Relaxed point defects in YCu3Ni2 (Imm2)

Each is one defect in a periodic cell, named by the atoms that it adds and removes. Nearby atoms may have rearranged, and its site needn't be the most stable one. Unless it was free, the lattice is the bulk crystal's, which may come from another functional.

One Y vacancy (Cu24Ni16Y7), relaxed in PBEsol:
47
Lattice="0 -9.6172 0 -4.8828 4.8086 6.8297 -4.8828 -4.8086 -6.8297" pbc="T T T"
Cu -4.883 -5.979 -4.326
Cu -4.883 -3.638 -4.326
Cu -4.883 -10.808 -4.192
Cu -4.883 -8.426 -4.192
Ni -6.088 -4.809 -2.581
Ni -3.678 -4.809 -2.581
Ni -6.11 -9.617 -2.49
Ni -3.656 -9.617 -2.49
Cu -4.883 -7.221 -1.713
Cu -4.883 -2.396 -1.713
Cu -7.438 -8.432 -0.77
Cu -2.328 -8.432 -0.77
Cu -7.316 -6.028 -0.834
Cu -2.45 -6.028 -0.834
Cu -7.316 -3.589 -0.834
Cu -2.45 -3.589 -0.834
Cu -7.438 -1.186 -0.77
Cu -2.328 -1.186 -0.77
Y -4.883 -4.809 -0.016
Y -4.883 0 0.001
Ni -8.554 -7.173 0.88
Ni -6.121 -7.225 0.863
Ni -3.644 -7.225 0.863
Ni -1.212 -7.173 0.88
Ni -8.554 -2.444 0.88
Ni -6.121 -2.393 0.863
Ni -3.644 -2.393 0.863
Ni -1.212 -2.444 0.88
Cu -7.486 0 1.625
Cu -2.279 0 1.625
Cu -7.341 -4.809 1.71
Cu -2.424 -4.809 1.71
Cu -4.883 -6.002 2.585
Cu -4.883 -3.615 2.585
Cu -4.883 -1.189 2.587
Cu -4.883 1.189 2.587
Y -7.311 -2.401 3.421
Y -2.454 -2.401 3.421
Y -7.311 2.401 3.421
Y -2.454 2.401 3.421
Ni -6.068 -4.809 4.307
Ni -3.698 -4.809 4.307
Ni -6.103 0 4.269
Ni -3.662 0 4.269
Cu -4.883 -2.67 5.33
Cu -4.883 2.67 5.33
Y -4.883 0 6.792

One Ni vacancy (Cu24Ni15Y8), relaxed in PBEsol:
47
Lattice="0 -9.6172 0 -4.8828 4.8086 6.8297 -4.8828 -4.8086 -6.8297" pbc="T T T"
Cu -4.876 -10.824 -4.208
Cu -4.876 -8.411 -4.208
Cu -4.875 -5.98 -4.18
Cu -4.875 -3.637 -4.18
Y -2.454 -7.151 -3.391
Y -2.454 -2.467 -3.391
Ni -6.104 -9.617 -2.544
Ni -3.666 -9.617 -2.542
Ni -6.118 -4.809 -2.549
Cu -4.947 -7.304 -1.685
Cu -4.947 -2.313 -1.685
Cu -7.337 -8.407 -0.823
Cu -2.443 -8.396 -0.822
Cu -7.321 -6.026 -0.808
Cu -2.379 -6.006 -0.794
Cu -7.321 -3.592 -0.808
Cu -2.379 -3.611 -0.794
Cu -7.337 -1.211 -0.823
Cu -2.443 -1.221 -0.822
Y -4.849 -4.809 -0.092
Y -9.727 -4.809 0.043
Y -4.871 0 0.004
Y -0.011 0 0.012
Ni -8.526 -7.241 0.905
Ni -6.116 -7.214 0.871
Ni -3.657 -7.198 0.853
Ni -1.226 -7.234 0.9
Ni -8.526 -2.377 0.905
Ni -6.116 -2.403 0.871
Ni -3.657 -2.419 0.853
Ni -1.226 -2.383 0.9
Cu -7.298 0 1.607
Cu -2.452 -4.809 1.708
Cu -2.448 0 1.721
Cu -7.267 -4.809 1.759
Cu -4.904 -5.996 2.575
Cu -4.904 -3.621 2.575
Cu -4.886 -1.191 2.594
Cu -4.886 1.191 2.594
Y -2.456 -7.204 3.407
Y -2.456 -2.413 3.407
Ni -6.109 -4.809 4.276
Ni -3.694 -4.809 4.283
Ni -6.031 0 4.344
Ni -3.658 0 4.287
Cu -4.885 -2.406 5.138
Cu -4.885 2.406 5.138

One Cu vacancy (Cu23Ni16Y8), relaxed in PBEsol:
47
Lattice="0 -9.6172 0 -4.8828 4.8086 6.8297 -4.8828 -4.8086 -6.8297" pbc="T T T"
Cu -4.883 -10.79 -4.242
Cu -4.883 -8.419 -4.246
Cu -4.883 -6.006 -4.246
Cu -4.883 -3.636 -4.242
Y -7.322 -7.213 -3.409
Y -2.444 -7.213 -3.409
Y -7.287 -2.404 -3.384
Y -2.479 -2.404 -3.384
Ni -6.11 -9.57 -2.562
Ni -3.656 -9.57 -2.562
Ni -6.11 -4.856 -2.562
Ni -3.656 -4.856 -2.562
Cu -4.883 -7.213 -1.647
Cu -7.32 -8.406 -0.808
Cu -2.445 -8.406 -0.808
Cu -7.32 -6.02 -0.808
Cu -2.445 -6.02 -0.808
Cu -7.351 -3.601 -0.803
Cu -2.414 -3.601 -0.803
Cu -7.351 -1.207 -0.803
Cu -2.414 -1.207 -0.803
Y -4.883 -4.728 -0.051
Y -4.883 -0.081 -0.051
Ni -8.529 -7.213 0.892
Ni -6.103 -7.213 0.869
Ni -3.662 -7.213 0.869
Ni -1.237 -7.213 0.892
Ni -8.544 -2.404 0.869
Ni -6.15 -2.404 0.926
Ni -3.615 -2.404 0.926
Ni -1.221 -2.404 0.869
Cu -7.3 -4.83 1.716
Cu -2.465 -4.83 1.716
Cu -7.3 0.021 1.716
Cu -2.465 0.021 1.716
Cu -4.883 -6.001 2.586
Cu -4.883 -3.621 2.602
Cu -4.883 -1.188 2.602
Cu -4.883 1.192 2.586
Ni -6.094 -4.818 4.291
Ni -3.671 -4.818 4.291
Ni -6.094 0.009 4.291
Ni -3.671 0.009 4.291
Cu -4.883 -2.404 5.127
Cu -4.883 2.404 5.12
Y -4.883 -4.795 6.828
Y -4.883 -0.014 6.828
